Relaxed structures from a DFT study of these cases:
- a Ga vacancy with added H near the interface of amorphous HfO2 on amorphous InGa3Zn2O8
- a Ga vacancy near the interface of amorphous HfO2 on amorphous InGa3Zn2O8

They can include metastable forms and reference structures, such as a clean host or a free molecule. Learned potentials proposed many of the starting structures, and made any amorphous part.

A periodic cell (Ga29Hf40In10O160Zn20, charge -2, net moment 1 μB), relaxed in r2SCAN:
259
Lattice="11 0 0 0 11 0 0 0 25.96" pbc="T T T"
O 6.297 8.366 -0.001
Ga 0.851 4.826 0.212
O 0.627 1.327 0.354
Ga 1.819 9.321 0.535
O 4.513 5.73 0.715
O 4.279 10.975 0.651
O 0.57 7.991 0.78
O 10.263 5.801 0.947
O 3.463 8.443 0.91
Zn 4.768 1.876 0.984
In 9.709 2.458 1.086
O 7.662 9.964 1.317
Zn 7.271 0.858 1.72
O 1.841 5.508 1.672
O 7.164 5.857 1.702
Zn 7.066 7.961 1.792
In 9.771 9.813 1.783
O 1.024 10.341 1.878
Ga 1.391 1.299 2.101
O 6.214 2.596 2.136
Zn 5.742 4.55 2.125
Ga 4.507 9.769 2.098
O 3.154 2.026 2.154
O 0.577 3.061 2.337
Ga 0.504 6.756 2.265
O 9.03 7.768 2.275
O 9.326 0.851 2.413
O 8.826 3.708 2.533
Ga 8.874 5.587 2.536
In 3.474 6.77 2.474
Zn 2.656 3.845 2.665
O 5.241 8.075 2.869
O 5.746 0.058 2.989
O 1.695 7.845 3.152
O 4.259 4.915 3.358
O 3.319 10.158 3.446
O 10.57 5.779 3.543
Zn 4.019 1.007 3.707
Zn 7.539 2.838 3.678
Ga 1.472 9.663 3.693
Ga 0.205 4.076 3.9
O 10.301 9.626 3.893
O 1.174 0.742 3.974
O 8.128 6.074 4.265
In 10.064 0.773 4.431
In 9.05 7.965 4.448
O 1.949 4.267 4.502
Ga 6.729 10.685 4.485
Ga 5.475 7.887 4.738
O 7.115 8.918 4.652
O 7.988 1.05 4.872
O 10.256 2.892 4.927
O 3.5 6.911 4.853
O 6.501 3.636 5.043
Ga 3.492 5.057 5.158
O 3.663 1.907 5.304
Ga 7.199 5.213 5.58
O 1.615 9.361 5.561
O 5.922 6.493 5.817
O 5.9 0.275 5.999
In 1.867 1.093 5.991
Ga 2.76 8.059 6.088
Zn 5.039 2.879 6.219
O 4.56 8.754 6.291
O 10.765 0.327 6.381
O 9.812 7.847 6.359
Ga 10.504 3.269 6.706
O 10.898 5.051 6.681
Ga 7.529 1.188 6.771
O 4.045 4.531 6.835
Zn 0.038 9.283 6.758
Ga 4.715 10.438 7.09
O 8.14 5.12 7.183
O 1.073 2.516 7.327
Ga 9.551 6.303 7.301
O 3.007 10.998 7.416
O 9.13 2.317 7.532
Zn 5.588 7.351 7.497
O 6.367 2.382 7.562
O 2.02 7.415 7.633
O 8.34 10.799 7.74
Zn 1.117 5.644 8.053
Ga 10.056 0.54 8.196
O 7.291 7.831 8.277
O 0.311 10.076 8.546
O 5.677 10.481 8.632
In 7.801 3.618 8.753
Ga 4.29 4.74 8.796
O 10.421 6.273 8.886
O 4.51 6.708 8.948
Ga 7.335 9.586 8.878
Ga 2.091 10.352 8.917
Zn 1.905 2.612 8.983
O 3.891 2.891 9.14
Zn 5.458 1.523 9.2
O 6.133 4.75 9.436
Ga 2.724 7.373 9.425
O 2.422 5.422 9.53
O 3.3 9.154 9.624
O 2.013 0.794 10.016
O 10.054 1.269 9.978
O 7.154 2.01 10.057
In 6.654 6.695 10.086
O 8.5 10.107 10.328
O 8.788 4.062 10.607
Ga 10.398 6.786 10.617
O 1.141 7.678 10.636
O 6.311 8.811 10.555
O 1.338 3.179 10.738
Ga 4.735 9.827 10.729
Ga 8.388 0.877 10.789
O 4.829 0.652 10.861
O 8.652 7.325 10.888
Zn 0.461 0.381 11.085
In 3.351 2.029 11.24
Ga 1.982 4.86 11.406
O 3.706 4.106 11.616
O 0.109 5.354 11.624
Zn 7.357 3.295 11.671
In 10.372 3.26 11.704
Ga 7.919 8.908 11.652
O 5.579 6.58 11.888
O 0.331 9.802 12.147
O 4.216 9.166 12.372
O 8.183 1.611 12.49
Ga 4.944 5.047 12.498
Ga 1.171 8.171 12.491
O 7.154 10.36 12.732
O 10.988 1.481 12.753
O 2.221 6.435 12.834
O 2.867 1.032 13.021
O 6.296 3.928 13.048
Zn 5.665 8.102 13.148
O 1.476 3.844 13.283
O 10.606 7.398 13.315
O 7.621 8.184 13.331
Zn 10.426 10.606 13.549
Zn 3.387 10.254 13.631
O 9.803 4.148 13.735
Hf 0.3 5.527 13.792
Hf 1.519 2.059 14.047
Hf 7.34 0.76 14.216
O 2.058 8.618 14.198
O 4.381 5.264 14.328
Zn 9.039 7.547 14.525
Hf 3.201 6.927 14.701
O 5.674 1.994 14.804
O 8.969 10.701 14.81
O 4.955 7.95 14.965
Hf 5.75 4.002 15.063
O 0.589 10.918 15.162
O 1.687 5.665 15.35
O 8.469 2.181 15.374
O 6.086 10.591 15.426
O 2.981 2.432 15.548
O 7.342 5.064 15.573
O 10.117 5.973 15.554
O 3.329 10.536 15.555
O 0.33 2.335 15.703
Hf 9.175 4.115 15.729
Hf 9.956 0.915 16.144
O 7.996 7.942 16.118
Hf 1.577 9.477 16.149
Hf 4.547 0.98 16.17
Hf 6.171 8.824 16.455
O 2.701 7.642 16.641
O 10.996 8.127 16.703
Hf 0.708 6.224 17.047
Hf 1.802 3.007 17.148
O 5.428 3.947 17.062
O 10.961 4.165 17.078
O 10.114 10.407 17.531
O 5.481 7.147 17.555
O 5.921 1.192 17.662
O 8.46 4.284 17.676
Hf 9.148 8.513 17.743
Hf 6.855 5.595 17.807
O 9.487 1.845 17.93
O 3.479 1.898 17.934
O 7.494 9.68 17.947
O 2.201 10.079 17.919
O 2.194 4.841 18.016
O 4.962 9.67 18.01
Hf 3.675 8.077 18.444
O 1.014 1.75 18.524
O 8.243 6.854 18.661
Hf 5.27 2.837 18.821
Hf 10.03 3.665 18.882
O 10.759 5.797 18.904
O 1.653 7.532 19.016
Hf 6.39 10.917 19.238
Hf 10.056 0.421 19.279
Hf 2.656 0.498 19.331
O 6.08 4.764 19.443
O 10.133 8.457 19.559
O 3.831 6.454 19.691
O 6.909 2.094 19.816
Hf 1.77 5.63 19.913
O 4.609 0.926 20.024
O 3.232 9.417 20.134
O 8.827 4.541 20.239
O 0.769 10.794 20.194
O 8.347 10.812 20.152
O 0.717 3.904 20.301
O 4.174 3.443 20.444
Hf 9.462 6.513 20.424
O 9.831 2.1 20.486
Hf 0.971 8.777 20.535
O 6.132 9.748 20.98
O 2.339 1.628 21.139
Hf 4.73 5.317 21.189
Hf 7.619 3.255 21.284
O 0.398 6.796 21.277
O 8.046 7.689 21.309
Hf 0.535 2.32 21.535
O 2.64 5.579 21.748
Hf 8.102 9.626 21.825
Hf 4.356 9.039 21.878
O 10.266 9.483 21.943
Hf 4.196 2.004 22
O 6.631 4.89 21.992
O 5.293 7.175 22.023
O 2.267 8.43 22.187
O 9.136 5.705 22.442
O 6.215 2.133 22.499
O 4.191 10.958 22.524
O 4.23 3.969 22.91
Hf 7.241 6.663 22.933
O 8.682 2.824 22.958
O 0.452 3.499 23.125
Hf 1.61 6.742 23.082
O 0.415 0.937 23.228
O 7.232 8.682 23.514
O 8.669 10.759 23.506
Hf 10.662 10.147 23.753
Hf 9.619 4.407 23.895
O 3.15 1.71 24.026
O 0.279 8.18 23.957
O 4.286 8.918 24.021
Hf 7.091 2.188 24.399
O 3.101 6.358 24.397
O 0.303 5.779 24.525
O 5.796 5.95 24.455
Hf 3.902 10.854 24.557
O 6.05 0.296 24.665
Hf 1.25 2.19 24.652
O 8.492 6.484 24.712
Hf 4.132 4.476 24.798
O 1.906 10.252 24.927
O 8.015 3.897 25.098
Hf 7.481 9.964 25.16
O 5.409 2.987 25.393
Hf 10.173 7.339 25.409
Hf 4.638 7.44 25.358
O 10.656 3.484 25.514
O 2.317 3.82 25.475
O 9.595 9.399 25.522
Zn 7.172 5.46 25.814
O 8.189 1.248 25.865

A periodic cell (Ga29Hf40In10O160Zn20, charge +1), relaxed in r2SCAN:
259
Lattice="11 0 0 0 11 0 0 0 25.96" pbc="T T T"
Ga 0.877 4.838 0.2
O 0.622 1.321 0.359
Ga 1.823 9.344 0.541
O 4.518 5.736 0.727
O 4.301 10.991 0.654
O 0.57 8.021 0.805
O 10.282 5.82 0.946
O 3.464 8.459 0.901
Zn 4.774 1.893 0.981
In 9.72 2.446 1.072
O 7.693 9.964 1.32
Zn 7.278 0.854 1.721
O 1.841 5.507 1.684
O 7.186 5.865 1.692
Zn 7.09 7.967 1.762
In 9.79 9.831 1.805
O 1.045 10.363 1.914
Ga 1.401 1.302 2.104
O 6.22 2.629 2.14
Zn 5.714 4.584 2.073
Ga 4.513 9.781 2.087
O 3.158 2.032 2.163
Ga 0.513 6.773 2.274
O 9.049 7.788 2.295
O 0.587 3.042 2.36
In 3.468 6.777 2.446
O 9.328 0.873 2.455
Ga 8.901 5.604 2.51
O 8.896 3.72 2.551
Zn 2.638 3.844 2.689
O 5.24 8.084 2.833
O 5.77 0.074 3
O 1.708 7.859 3.167
O 4.245 4.917 3.37
O 3.345 10.165 3.466
Zn 7.547 2.877 3.624
O 10.587 5.796 3.557
Zn 4.04 1.017 3.689
Ga 1.497 9.676 3.709
Ga 0.167 4.069 3.873
O 10.314 9.658 3.949
O 1.179 0.775 4.033
O 8.157 6.068 4.249
In 9.04 7.975 4.438
In 10.088 0.81 4.476
Ga 6.739 10.684 4.495
O 1.903 4.263 4.556
Ga 5.448 7.901 4.681
O 7.089 8.915 4.687
O 8.028 1.002 4.941
O 3.483 6.928 4.868
O 10.252 2.967 5.031
O 6.626 3.565 5.122
Ga 3.456 5.074 5.142
O 3.698 1.957 5.273
Ga 7.225 5.215 5.533
O 1.625 9.39 5.583
O 5.904 6.462 5.699
O 5.908 0.274 6.032
In 1.901 1.234 5.995
Ga 2.752 8.073 6.09
Zn 5.077 2.9 6.16
O 4.572 8.745 6.314
O 9.673 7.959 6.394
O 10.794 0.336 6.514
Zn 10.997 9.325 6.649
Ga 7.51 1.16 6.777
Ga 10.466 3.407 6.797
O 4.084 4.544 6.806
Ga 4.746 10.414 7.133
O 7.977 5.232 7.247
O 1.038 2.596 7.34
O 10.578 5.151 7.26
O 3.048 0.076 7.417
Zn 5.632 7.302 7.354
O 9.104 2.346 7.613
O 6.345 2.36 7.599
Ga 9.21 6.618 7.582
O 2.007 7.513 7.668
O 8.334 10.797 7.822
Ga 9.994 0.622 8.218
O 7.365 7.626 8.282
Zn 0.827 5.996 8.381
O 5.791 10.348 8.644
In 7.704 3.701 8.661
Ga 4.178 4.729 8.704
O 0.348 9.96 8.671
O 4.505 6.738 8.831
Ga 7.467 9.424 8.811
Ga 2.175 10.425 8.904
Zn 1.761 2.733 9.03
O 10.278 7.099 9.008
O 3.775 2.932 9.13
Zn 5.519 1.648 9.188
Ga 2.82 7.479 9.371
O 6.01 4.72 9.469
O 2.385 5.527 9.555
O 3.447 9.254 9.554
Ga 10.689 8.652 9.925
O 1.949 0.852 10.015
In 6.277 6.704 10.041
O 9.92 1.047 10.074
O 8.906 9.318 10.134
O 7.22 2.276 10.174
O 1.359 7.922 10.548
O 6.447 8.78 10.5
Ga 4.893 9.922 10.605
O 4.903 0.747 10.722
O 8.825 4.299 10.73
O 1.125 3.292 10.758
Ga 8.309 1.046 10.992
Zn 0.496 0.42 11.166
In 3.386 2.052 11.155
O 9.346 5.594 11.215
Ga 1.941 4.891 11.339
O 10.677 5.345 11.633
O 3.589 4.072 11.66
Ga 7.91 9.109 11.685
Zn 7.342 3.52 11.835
O 0.012 9.607 11.82
O 5.401 6.538 11.886
In 10.406 3.078 12.142
O 7.493 10.838 12.149
O 4.562 9.367 12.332
Ga 1.1 8.07 12.421
O 8.499 2.063 12.558
Ga 4.856 4.974 12.554
O 1.944 6.277 12.666
O 3.018 1.085 12.93
O 0.194 1.248 12.92
Zn 5.74 8.041 13.137
O 7.704 7.995 13.05
O 6.083 3.773 13.159
O 1.207 3.77 13.344
O 10.618 7.467 13.443
Zn 10.391 10.417 13.457
Zn 3.473 10.255 13.553
O 9.605 4.199 13.8
Hf 0.129 5.543 13.861
O 2.167 8.614 13.923
Hf 7.38 0.887 14.116
Hf 1.816 2.07 14.144
O 4.226 5.282 14.289
Zn 9.006 7.66 14.476
O 8.845 10.695 14.642
Hf 3.146 6.948 14.655
O 4.951 7.891 14.891
O 5.698 1.869 14.974
O 0.282 10.46 15.142
Hf 5.271 3.812 15.237
O 6.166 10.459 15.214
O 8.514 2.121 15.346
O 1.59 5.756 15.278
O 3.055 10.8 15.379
O 3.166 2.913 15.473
O 9.977 5.925 15.614
Hf 8.881 4.144 15.739
O 7.018 4.91 15.66
O 0.698 1.878 15.815
Hf 9.965 0.798 16.079
O 8.036 7.964 16.058
Hf 1.563 9.407 16.169
Hf 4.719 0.556 16.302
Hf 6.18 8.722 16.38
O 2.747 7.676 16.545
O 10.985 8.052 16.781
O 10.949 4.004 16.946
Hf 0.595 6.113 17.029
Hf 1.877 2.959 17.187
O 5.249 3.966 17.224
O 4.738 9.755 17.474
O 9.938 10.364 17.524
O 5.482 7.162 17.581
O 6.052 1.139 17.714
O 8.411 4.242 17.709
O 3.515 1.734 17.833
Hf 9.096 8.455 17.783
O 9.592 1.813 17.856
Hf 6.771 5.517 17.863
O 2.082 10.096 17.896
O 2.139 4.83 17.966
O 7.341 9.545 18.018
Hf 3.667 8.041 18.418
O 1.076 1.766 18.644
O 8.2 6.785 18.654
Hf 10.071 3.616 18.849
Hf 5.276 2.748 18.881
O 10.738 5.726 18.867
O 1.691 7.52 19.011
Hf 10.166 0.432 19.24
Hf 2.697 0.46 19.345
Hf 6.562 10.976 19.348
O 6.136 4.654 19.535
O 3.853 6.375 19.626
O 10.115 8.378 19.564
O 6.978 2.053 19.855
Hf 1.793 5.615 19.902
O 4.67 0.911 20.004
O 3.453 9.404 20.005
O 8.468 10.787 20.147
O 8.873 4.483 20.233
O 0.824 10.719 20.188
O 0.747 3.901 20.294
O 4.148 3.41 20.444
Hf 9.45 6.448 20.433
O 9.891 2.071 20.451
Hf 0.912 8.72 20.534
O 6.215 9.772 21.001
O 2.373 1.57 21.142
Hf 4.736 5.296 21.201
Hf 7.622 3.285 21.306
O 0.4 6.739 21.265
O 8.072 7.662 21.315
Hf 0.579 2.314 21.521
O 2.667 5.581 21.731
Hf 8.177 9.598 21.846
Hf 4.41 9.034 21.855
Hf 4.202 1.999 22.038
O 6.627 4.892 22.037
O 5.31 7.171 21.992
O 10.317 9.432 21.958
O 2.314 8.414 22.084
O 9.131 5.671 22.439
O 6.217 2.141 22.508
O 4.221 10.948 22.517
O 4.231 3.97 22.912
Hf 7.258 6.661 22.947
O 8.696 2.817 22.954
O 0.478 3.485 23.123
Hf 1.651 6.747 23.073
O 0.449 0.935 23.22
O 7.26 8.686 23.509
O 8.724 10.748 23.506
Hf 10.72 10.148 23.768
Hf 9.653 4.388 23.892
O 3.179 1.705 24.024
O 0.366 8.19 23.97
O 4.289 8.908 24.003
Hf 7.105 2.192 24.403
O 3.122 6.355 24.393
O 0.333 5.78 24.51
O 5.812 5.961 24.469
Hf 3.934 10.845 24.552
O 6.077 0.294 24.662
Hf 1.27 2.183 24.657
O 8.523 6.505 24.71
Hf 4.148 4.48 24.801
O 1.92 10.279 24.936
O 8.052 3.892 25.105
Hf 7.52 9.971 25.156
O 5.43 2.997 25.399
Hf 10.214 7.345 25.397
Hf 4.655 7.453 25.355
O 10.687 3.49 25.522
O 2.341 3.815 25.482
O 9.635 9.403 25.522
Zn 7.214 5.463 25.803
O 8.201 1.245 25.876
O 6.306 8.391 25.949

A periodic cell (Ga29Hf40In10O160Zn20, net moment 1 μB), relaxed in r2SCAN:
259
Lattice="11 0 0 0 11 0 0 0 25.96" pbc="T T T"
Ga 0.869 4.851 0.182
O 0.606 1.319 0.346
Ga 1.81 9.338 0.529
O 4.285 10.992 0.648
O 4.499 5.743 0.72
O 0.594 7.984 0.769
O 10.258 5.817 0.935
O 3.454 8.462 0.897
Zn 4.753 1.895 0.972
In 9.708 2.449 1.065
O 7.668 9.973 1.323
Zn 7.257 0.863 1.716
O 1.818 5.499 1.681
O 7.163 5.866 1.667
Zn 7.076 7.966 1.766
In 9.764 9.842 1.804
O 1.011 10.349 1.894
Ga 1.374 1.291 2.097
O 6.199 2.622 2.132
Zn 5.698 4.582 2.066
Ga 4.493 9.775 2.079
O 3.132 2.024 2.151
Ga 0.482 6.764 2.262
O 9.05 7.793 2.268
O 0.557 3.028 2.356
In 3.443 6.777 2.445
O 9.31 0.877 2.453
O 8.862 3.712 2.539
Ga 8.877 5.592 2.48
Zn 2.613 3.837 2.674
O 5.219 8.079 2.834
O 5.741 0.066 2.989
O 1.671 7.852 3.153
O 4.222 4.91 3.354
O 3.31 10.157 3.443
O 10.552 5.786 3.547
Zn 7.53 2.85 3.628
Zn 4.011 1.004 3.68
Ga 1.463 9.665 3.7
Ga 0.138 4.058 3.869
O 10.295 9.648 3.937
O 1.151 0.756 4.019
O 8.098 6.082 4.184
In 9.044 7.95 4.427
In 10.063 0.796 4.479
O 1.875 4.263 4.528
Ga 6.719 10.656 4.471
Ga 5.435 7.896 4.686
O 7.09 8.892 4.652
O 3.448 6.923 4.846
O 7.996 0.982 4.923
O 10.217 2.953 5.018
O 6.571 3.56 5.094
Ga 3.422 5.073 5.123
O 3.661 1.923 5.269
Ga 7.185 5.215 5.468
O 1.609 9.375 5.571
O 5.869 6.452 5.699
O 5.89 0.207 6.018
In 1.88 1.16 5.996
Zn 5.027 2.89 6.149
Ga 2.745 8.066 6.091
O 4.564 8.713 6.309
O 9.678 7.903 6.38
O 10.775 0.284 6.497
Zn 10.998 9.262 6.674
Ga 7.479 1.081 6.771
Ga 10.435 3.377 6.793
O 4.031 4.532 6.777
O 7.989 5.205 7.134
Ga 4.744 10.373 7.155
O 1.002 2.543 7.316
O 10.57 5.117 7.258
O 3.035 0.014 7.406
Zn 5.619 7.248 7.386
O 6.287 2.275 7.561
O 9.057 2.295 7.566
Ga 9.185 6.585 7.597
O 2 7.516 7.67
O 8.321 10.732 7.803
Ga 9.976 0.567 8.194
O 7.383 7.564 8.277
Zn 0.806 5.984 8.374
In 7.601 3.68 8.499
O 5.794 10.274 8.649
Ga 4.111 4.72 8.684
O 0.335 9.888 8.653
Ga 7.472 9.36 8.829
O 4.507 6.744 8.874
Ga 2.161 10.352 8.896
Zn 1.74 2.623 9.002
O 10.259 7.059 9.03
O 3.737 2.907 9.099
Zn 5.463 1.748 9.229
O 5.928 4.692 9.285
Ga 2.827 7.455 9.382
O 2.36 5.493 9.504
O 3.449 9.227 9.566
O 1.945 0.765 9.993
O 9.924 1.028 10.018
Ga 10.696 8.604 9.963
O 8.9 4.649 10.136
In 6.351 6.608 10.072
O 8.925 9.297 10.132
O 7.215 2.402 10.174
O 6.477 8.751 10.512
O 1.371 7.865 10.572
Ga 4.915 9.923 10.576
O 4.871 0.76 10.7
O 1.267 3.101 10.796
Ga 8.336 1.166 10.947
O 8.068 5.281 10.977
Zn 0.484 0.424 11.159
In 3.314 2.074 11.165
Ga 1.86 4.907 11.295
O 3.543 4.134 11.619
Ga 7.922 9.168 11.685
O 0.097 5.193 11.775
O 0.037 9.585 11.814
Zn 7.348 3.602 11.911
O 5.458 6.502 11.916
O 7.562 10.936 12.126
In 10.569 3.127 12.218
O 4.626 9.373 12.32
O 8.598 2.219 12.464
Ga 1.171 8.075 12.461
Ga 4.771 4.994 12.583
O 2.186 6.409 12.794
O 3.082 1.053 12.924
O 0.218 1.206 12.94
Zn 5.79 8.025 13.114
O 7.763 8.076 13.078
O 6.002 3.76 13.168
Zn 10.39 10.383 13.45
O 10.703 7.457 13.477
Zn 3.529 10.241 13.548
O 1.31 3.631 13.597
O 9.647 4.265 13.814
Hf 0.262 5.518 13.826
O 2.18 8.722 13.998
Hf 7.396 0.901 14.11
Hf 1.864 1.877 14.244
O 4.241 5.295 14.352
Zn 9.062 7.619 14.485
Hf 3.17 6.982 14.649
O 8.849 10.714 14.645
O 4.986 7.933 14.874
O 5.769 1.901 14.991
O 0.287 10.505 15.133
Hf 5.297 3.833 15.247
O 6.167 10.517 15.199
O 8.551 2.156 15.312
O 1.649 5.786 15.33
O 3.034 10.902 15.366
O 3.27 2.78 15.553
O 10 5.97 15.626
Hf 8.924 4.188 15.731
O 7.042 4.936 15.66
O 0.72 1.846 15.933
Hf 9.963 0.823 16.087
O 8.044 8.004 16.051
Hf 1.572 9.445 16.161
Hf 4.702 0.657 16.287
Hf 6.182 8.775 16.357
O 2.761 7.742 16.562
O 10.995 8.101 16.786
O 10.954 4.03 16.944
Hf 0.589 6.151 17.013
Hf 1.893 2.978 17.218
O 5.271 4.001 17.243
O 4.736 9.804 17.451
O 9.934 10.397 17.536
O 5.498 7.208 17.577
O 6.043 1.177 17.721
O 8.425 4.28 17.711
Hf 9.092 8.488 17.773
O 3.516 1.772 17.904
O 9.583 1.843 17.867
Hf 6.78 5.548 17.854
O 2.084 10.158 17.894
O 2.141 4.852 17.986
O 7.344 9.586 18.017
Hf 3.683 8.086 18.402
O 1.07 1.832 18.705
O 8.207 6.819 18.656
Hf 10.079 3.648 18.843
Hf 5.284 2.786 18.894
O 10.749 5.761 18.87
O 1.702 7.566 19.027
Hf 10.162 0.467 19.248
Hf 6.561 0.007 19.347
Hf 2.706 0.482 19.366
O 6.142 4.695 19.54
O 3.863 6.412 19.624
O 10.113 8.409 19.565
O 6.988 2.084 19.858
Hf 1.797 5.655 19.893
O 4.687 0.94 20.034
O 3.467 9.445 20.006
O 8.874 4.513 20.227
O 0.821 10.752 20.198
O 8.465 10.819 20.156
O 0.738 3.954 20.323
Hf 9.454 6.475 20.424
O 9.878 2.106 20.464
O 4.152 3.438 20.452
Hf 0.905 8.751 20.532
O 6.218 9.79 20.998
O 2.382 1.592 21.163
Hf 4.739 5.324 21.192
Hf 7.64 3.309 21.305
O 0.396 6.774 21.27
O 8.077 7.683 21.319
Hf 0.585 2.345 21.507
O 2.671 5.614 21.728
Hf 4.412 9.054 21.85
Hf 8.172 9.621 21.846
Hf 4.212 2.018 22.04
O 6.627 4.907 22.041
O 5.317 7.193 21.992
O 10.307 9.464 21.96
O 2.314 8.442 22.084
O 9.13 5.681 22.434
O 6.226 2.157 22.509
O 4.226 10.963 22.521
O 4.228 3.986 22.911
Hf 7.258 6.676 22.94
O 8.696 2.829 22.961
O 0.474 3.498 23.124
Hf 1.647 6.773 23.065
O 0.444 0.95 23.213
O 7.26 8.702 23.512
O 8.714 10.768 23.513
Hf 10.711 10.17 23.769
Hf 9.649 4.402 23.891
O 3.175 1.714 24.033
O 0.342 8.204 23.958
O 4.286 8.917 24.002
Hf 7.102 2.201 24.401
O 3.111 6.368 24.391
O 0.326 5.794 24.503
O 5.8 5.973 24.461
Hf 3.922 10.852 24.55
Hf 1.263 2.192 24.65
O 6.067 0.306 24.665
O 8.514 6.505 24.702
Hf 4.138 4.492 24.798
O 1.908 10.278 24.927
O 8.053 3.894 25.113
Hf 7.508 9.983 25.158
O 5.424 3.01 25.397
Hf 10.2 7.359 25.39
Hf 4.646 7.461 25.352
O 10.683 3.497 25.519
O 2.333 3.825 25.477
O 9.627 9.414 25.529
Zn 7.196 5.464 25.784
O 8.194 1.246 25.874
O 6.298 8.396 25.948
